Relaxed surfaces of Ti5Ge4 (Pnma)

Miller indices refer to the conventional cell with roughly a = 6.7 Å, b = 12.8 Å, c = 6.8 Å. A slab's termination, or an adsorbate's site, needn't be the most stable one. Unless it was free, the lattice is the bulk crystal's, which may come from another functional.

A (010) slab (16 Ge and 20 Ti atoms), relaxed in RPBE:
36
Lattice="6.7418 0 0 0 6.839 0 0 0 26.6291" pbc="T T F"
Ge 1.29 0.029 7.356
Ge 4.661 3.391 7.356
Ti 5.81 1.129 8.274
Ti 2.439 2.29 8.274
Ti 0.078 4.682 8.276
Ti 3.449 5.577 8.276
Ge 3.721 0.848 9.982
Ge 0.35 2.572 9.982
Ti 1.211 0.009 10.122
Ti 4.582 3.411 10.122
Ge 2.134 4.386 10.123
Ge 5.505 5.872 10.123
Ti 5.759 1.186 11.683
Ti 2.388 2.233 11.683
Ti 0.108 4.618 12.065
Ti 3.479 5.64 12.065
Ge 1.299 0.223 12.811
Ge 4.67 3.197 12.811
Ge 2.072 3.642 13.818
Ge 5.443 6.616 13.818
Ti 3.263 1.199 14.564
Ti 6.634 2.221 14.564
Ti 4.354 4.606 14.947
Ti 0.983 5.653 14.947
Ge 1.237 0.967 16.506
Ge 4.607 2.453 16.506
Ti 2.16 3.428 16.507
Ti 5.531 6.83 16.507
Ge 6.392 4.267 16.647
Ge 3.021 5.991 16.647
Ti 3.293 1.262 18.353
Ti 6.664 2.157 18.353
Ti 4.302 4.549 18.355
Ti 0.931 5.71 18.355
Ge 2.081 3.448 19.274
Ge 5.452 6.81 19.274

A (010) slab with H added as an adsorbate (16 Ge, 1 H and 20 Ti atoms), relaxed in RPBE with the first 18 atoms held:
37
Lattice="6.7418 0 0 0 6.839 0 0 0 26.6291" pbc="T T F"
Ge 1.29 0.029 6.106
Ge 4.661 3.391 6.106
Ti 5.81 1.129 7.024
Ti 2.439 2.29 7.024
Ti 0.078 4.682 7.026
Ti 3.449 5.577 7.026
Ge 3.721 0.848 8.732
Ge 0.35 2.572 8.732
Ti 1.211 0.009 8.872
Ti 4.582 3.411 8.872
Ge 2.134 4.386 8.873
Ge 5.505 5.872 8.873
Ti 5.759 1.186 10.433
Ti 2.388 2.233 10.433
Ti 0.108 4.618 10.815
Ti 3.479 5.64 10.815
Ge 1.299 0.223 11.561
Ge 4.67 3.197 11.561
Ge 2.092 3.643 12.568
Ge 5.445 6.603 12.564
Ti 3.302 1.217 13.304
Ti 6.61 2.246 13.284
Ti 4.383 4.587 13.726
Ti 0.973 5.629 13.692
Ge 1.243 0.984 15.14
Ge 4.627 2.447 15.313
Ti 2.173 3.426 15.263
Ti 5.552 6.832 15.261
Ge 6.419 4.263 15.447
Ge 3.024 6.007 15.384
Ti 3.198 1.253 17.132
Ti 0.032 2.076 17.125
Ti 4.312 4.565 17.095
Ti 0.951 5.825 17.137
H 1.463 0.71 17.872
Ge 2.091 3.551 18.01
Ge 5.375 6.813 18.012

A (010) slab with H added as an adsorbate (16 Ge, 1 H and 20 Ti atoms), relaxed in RPBE with the first 18 atoms held:
37
Lattice="6.7418 0 0 0 6.839 0 0 0 26.6291" pbc="T T F"
Ge 1.29 0.029 6.106
Ge 4.661 3.391 6.106
Ti 5.81 1.129 7.024
Ti 2.439 2.29 7.024
Ti 0.078 4.682 7.026
Ti 3.449 5.577 7.026
Ge 3.721 0.848 8.732
Ge 0.35 2.572 8.732
Ti 1.211 0.009 8.872
Ti 4.582 3.411 8.872
Ge 2.134 4.386 8.873
Ge 5.505 5.872 8.873
Ti 5.759 1.186 10.433
Ti 2.388 2.233 10.433
Ti 0.108 4.618 10.815
Ti 3.479 5.64 10.815
Ge 1.299 0.223 11.561
Ge 4.67 3.197 11.561
Ge 2.06 3.633 12.571
Ge 5.433 6.617 12.575
Ti 6.64 2.19 13.307
Ti 3.234 1.182 13.355
Ti 4.306 4.617 13.694
Ti 1.028 5.687 13.69
Ge 6.391 4.244 15.244
Ge 1.215 0.949 15.329
Ge 4.606 2.447 15.265
Ti 2.147 3.416 15.273
Ti 5.519 6.805 15.266
Ge 3.005 5.962 15.468
Ti 3.308 1.248 17.115
Ti 6.647 2.293 17.148
Ti 4.438 4.535 17.146
Ti 0.824 5.549 17.116
H 6.081 3.962 17.93
Ge 5.472 0.052 18.015
Ge 2.194 3.441 18.021

A (010) slab with Cl added as an adsorbate (1 Cl, 16 Ge and 20 Ti atoms), relaxed in RPBE with the first 18 atoms held:
37
Lattice="6.7418 0 0 0 6.839 0 0 0 26.6291" pbc="T T F"
Ge 1.29 0.029 6.106
Ge 4.661 3.391 6.106
Ti 5.81 1.129 7.024
Ti 2.439 2.29 7.024
Ti 0.078 4.682 7.026
Ti 3.449 5.577 7.026
Ge 3.721 0.848 8.732
Ge 0.35 2.572 8.732
Ti 1.211 0.009 8.872
Ti 4.582 3.411 8.872
Ge 2.134 4.386 8.873
Ge 5.505 5.872 8.873
Ti 5.759 1.186 10.433
Ti 2.388 2.233 10.433
Ti 0.108 4.618 10.815
Ti 3.479 5.64 10.815
Ge 1.299 0.223 11.561
Ge 4.67 3.197 11.561
Ge 2.078 3.654 12.563
Ge 5.457 6.614 12.566
Ti 3.256 1.192 13.283
Ti 6.649 2.224 13.314
Ti 4.367 4.61 13.701
Ti 0.988 5.653 13.717
Ge 4.611 2.438 15.198
Ge 1.255 0.979 15.261
Ti 2.182 3.431 15.262
Ti 5.541 6.838 15.262
Ge 6.397 4.256 15.421
Ge 3.045 6.007 15.392
Ti 3.337 1.296 17.139
Ti 6.621 2.117 17.137
Ti 4.276 4.491 17.136
Ti 0.996 5.78 17.073
Ge 1.918 3.499 17.973
Ge 5.478 6.634 17.981
Cl 4.942 2.822 18.833

A (101) slab with H added as an adsorbate (32 Ge, 1 H and 40 Ti atoms), relaxed in RPBE with the first 36 atoms held:
73
Lattice="9.6033 0 0 0 12.9629 0 0 0 24.9154" pbc="T T F"
Ge 1.597 3.241 6.207
Ge 7.44 3.241 7.089
Ge 4.855 3.241 7.161
Ti 9.444 1.68 7.431
Ti 9.444 4.802 7.431
Ge 5.299 7.133 7.457
Ge 5.299 12.311 7.457
Ti 3.089 1.341 7.573
Ti 3.089 5.14 7.573
Ge 1.055 7.099 7.581
Ge 1.055 12.346 7.581
Ti 7.889 7.429 7.683
Ti 7.889 12.016 7.683
Ti 5.551 9.722 7.855
Ti 0.83 9.722 7.956
Ti 6.218 1.534 8.709
Ge 1.532 3.241 8.749
Ti 6.218 4.948 8.709
Ti 3.179 8.11 8.685
Ti 3.179 11.335 8.685
Ge 7.961 9.722 8.835
Ge 8.443 0.613 9.682
Ti 3.93 3.241 9.736
Ti 8.693 3.241 9.714
Ge 8.443 5.868 9.682
Ge 3.996 0.502 9.959
Ge 3.996 5.979 9.959
Ti 6.42 7.757 10.225
Ti 0.017 8.089 10.234
Ti 0.017 11.356 10.234
Ti 6.42 11.688 10.225
Ge 4.603 9.722 10.293
Ge 2.011 9.722 10.366
Ti 1.448 1.269 10.505
Ti 1.448 5.212 10.505
Ge 6.351 3.241 10.855
Ge 7.983 9.722 11.558
Ti 3.274 7.745 11.914
Ti 3.274 11.7 11.914
Ge 2.721 3.241 12.045
Ge 0.127 3.241 12.096
Ti 7.92 1.272 12.188
Ti 4.717 1.611 12.18
Ti 4.717 4.87 12.18
Ti 7.92 5.21 12.188
Ge 0.726 6.971 12.467
Ge 0.726 12.474 12.467
Ge 5.883 7.096 12.734
Ti 0.797 9.722 12.678
Ti 5.639 9.722 12.704
Ge 5.883 12.349 12.734
Ge 6.385 3.241 13.575
Ti 8.107 8.024 13.704
Ge 3.194 9.722 13.664
Ti 8.107 11.421 13.704
Ti 1.551 1.665 13.757
Ti 1.551 4.817 13.757
Ti 3.917 3.241 14.448
Ti 8.799 3.241 14.561
Ti 6.447 0.953 14.728
Ti 6.447 5.528 14.728
Ge 3.683 0.616 14.818
Ge 3.683 5.866 14.818
Ti 1.634 7.812 14.834
Ti 1.634 11.633 14.834
Ge 9.021 0.639 14.943
H 1.188 3.241 14.865
Ge 9.021 5.843 14.943
Ti 4.885 8.167 14.991
Ti 4.885 11.277 14.991
Ge 6.89 9.722 15.332
Ge 9.482 9.722 15.258
Ge 3.12 9.722 16.206

A (101) slab with H added as an adsorbate (32 Ge, 1 H and 40 Ti atoms), relaxed in RPBE with the first 36 atoms held:
73
Lattice="9.6033 0 0 0 12.9629 0 0 0 24.9154" pbc="T T F"
Ge 1.597 3.241 6.207
Ge 7.44 3.241 7.089
Ge 4.855 3.241 7.161
Ti 9.444 1.68 7.431
Ti 9.444 4.802 7.431
Ge 5.299 7.133 7.457
Ge 5.299 12.311 7.457
Ti 3.089 1.341 7.573
Ti 3.089 5.14 7.573
Ge 1.055 7.099 7.581
Ge 1.055 12.346 7.581
Ti 7.889 7.429 7.683
Ti 7.889 12.016 7.683
Ti 5.551 9.722 7.855
Ti 0.83 9.722 7.956
Ti 6.218 1.534 8.709
Ge 1.532 3.241 8.749
Ti 6.218 4.948 8.709
Ti 3.179 8.11 8.685
Ti 3.179 11.335 8.685
Ge 7.961 9.722 8.835
Ge 8.443 0.613 9.682
Ti 3.93 3.241 9.736
Ti 8.693 3.241 9.714
Ge 8.443 5.868 9.682
Ge 3.996 0.502 9.959
Ge 3.996 5.979 9.959
Ti 6.42 7.757 10.225
Ti 0.017 8.089 10.234
Ti 0.017 11.356 10.234
Ti 6.42 11.688 10.225
Ge 4.603 9.722 10.293
Ge 2.011 9.722 10.366
Ti 1.448 1.269 10.505
Ti 1.448 5.212 10.505
Ge 6.351 3.241 10.855
Ge 7.996 9.733 11.556
Ti 3.273 7.727 11.934
Ti 3.3 11.674 11.913
Ge 2.712 3.23 12.045
Ge 0.115 3.231 12.118
Ti 7.901 1.282 12.187
Ti 4.724 1.617 12.191
Ti 4.706 4.87 12.159
Ti 7.921 5.208 12.18
Ge 0.762 12.46 12.45
Ge 0.712 6.988 12.451
Ge 5.894 7.09 12.749
Ti 0.822 9.72 12.685
Ti 5.658 9.723 12.699
Ge 5.893 12.355 12.728
Ge 6.367 3.292 13.608
Ti 1.538 1.629 13.739
Ti 1.513 4.851 13.694
Ti 8.125 8.051 13.687
Ge 3.23 9.699 13.691
Ti 8.138 11.459 13.672
Ti 3.882 3.265 14.459
Ti 8.773 3.263 14.563
Ti 6.431 0.967 14.723
Ge 3.623 5.925 14.651
Ti 6.39 5.619 14.842
Ti 1.631 7.832 14.842
Ti 1.666 11.611 14.838
Ge 3.671 0.645 14.858
Ge 9.024 5.854 14.938
Ge 9.018 0.673 14.965
Ti 4.881 11.308 14.972
Ti 4.984 8.106 15.114
Ge 9.481 9.743 15.251
Ge 6.91 9.796 15.296
H 5.988 6.893 16.133
Ge 3.167 9.705 16.231

A (101) slab with Cl added as an adsorbate (1 Cl, 32 Ge and 40 Ti atoms), relaxed in RPBE with the first 36 atoms held:
73
Lattice="9.6033 0 0 0 12.9629 0 0 0 24.9154" pbc="T T F"
Ge 1.597 3.241 6.207
Ge 7.44 3.241 7.089
Ge 4.855 3.241 7.161
Ti 9.444 1.68 7.431
Ti 9.444 4.802 7.431
Ge 5.299 7.133 7.457
Ge 5.299 12.311 7.457
Ti 3.089 1.341 7.573
Ti 3.089 5.14 7.573
Ge 1.055 7.099 7.581
Ge 1.055 12.346 7.581
Ti 7.889 7.429 7.683
Ti 7.889 12.016 7.683
Ti 5.551 9.722 7.855
Ti 0.83 9.722 7.956
Ti 6.218 1.534 8.709
Ge 1.532 3.241 8.749
Ti 6.218 4.948 8.709
Ti 3.179 8.11 8.685
Ti 3.179 11.335 8.685
Ge 7.961 9.722 8.835
Ge 8.443 0.613 9.682
Ti 3.93 3.241 9.736
Ti 8.693 3.241 9.714
Ge 8.443 5.868 9.682
Ge 3.996 0.502 9.959
Ge 3.996 5.979 9.959
Ti 6.42 7.757 10.225
Ti 0.017 8.089 10.234
Ti 0.017 11.356 10.234
Ti 6.42 11.688 10.225
Ge 4.603 9.722 10.293
Ge 2.011 9.722 10.366
Ti 1.448 1.269 10.505
Ti 1.448 5.212 10.505
Ge 6.351 3.241 10.855
Ge 7.992 9.739 11.556
Ti 3.306 11.671 11.913
Ge 2.715 3.222 12.037
Ti 3.269 7.712 11.955
Ge 0.114 3.24 12.113
Ti 4.709 4.864 12.138
Ti 7.899 1.292 12.185
Ti 4.732 1.619 12.199
Ti 7.918 5.22 12.18
Ge 0.691 6.99 12.45
Ge 0.766 12.467 12.447
Ti 0.823 9.726 12.685
Ti 5.656 9.72 12.709
Ge 5.896 12.355 12.725
Ge 5.88 7.081 12.798
Ge 6.368 3.312 13.619
Ti 1.542 1.643 13.742
Ti 1.531 4.859 13.662
Ti 8.107 8.073 13.688
Ge 3.231 9.7 13.698
Ti 8.142 11.473 13.666
Ti 3.871 3.288 14.46
Ge 3.656 6.016 14.456
Ti 8.787 3.282 14.558
Ti 6.432 0.979 14.715
Ti 1.61 7.849 14.832
Ti 1.672 11.626 14.837
Ge 3.671 0.67 14.874
Ti 6.429 5.592 14.922
Ge 9.056 5.877 14.902
Ge 9.019 0.686 14.965
Ti 4.87 11.325 14.965
Ti 4.978 8.153 15.209
Ge 9.481 9.759 15.25
Ge 6.909 9.826 15.294
Ge 3.143 9.74 16.242
Cl 5.926 6.646 17.012
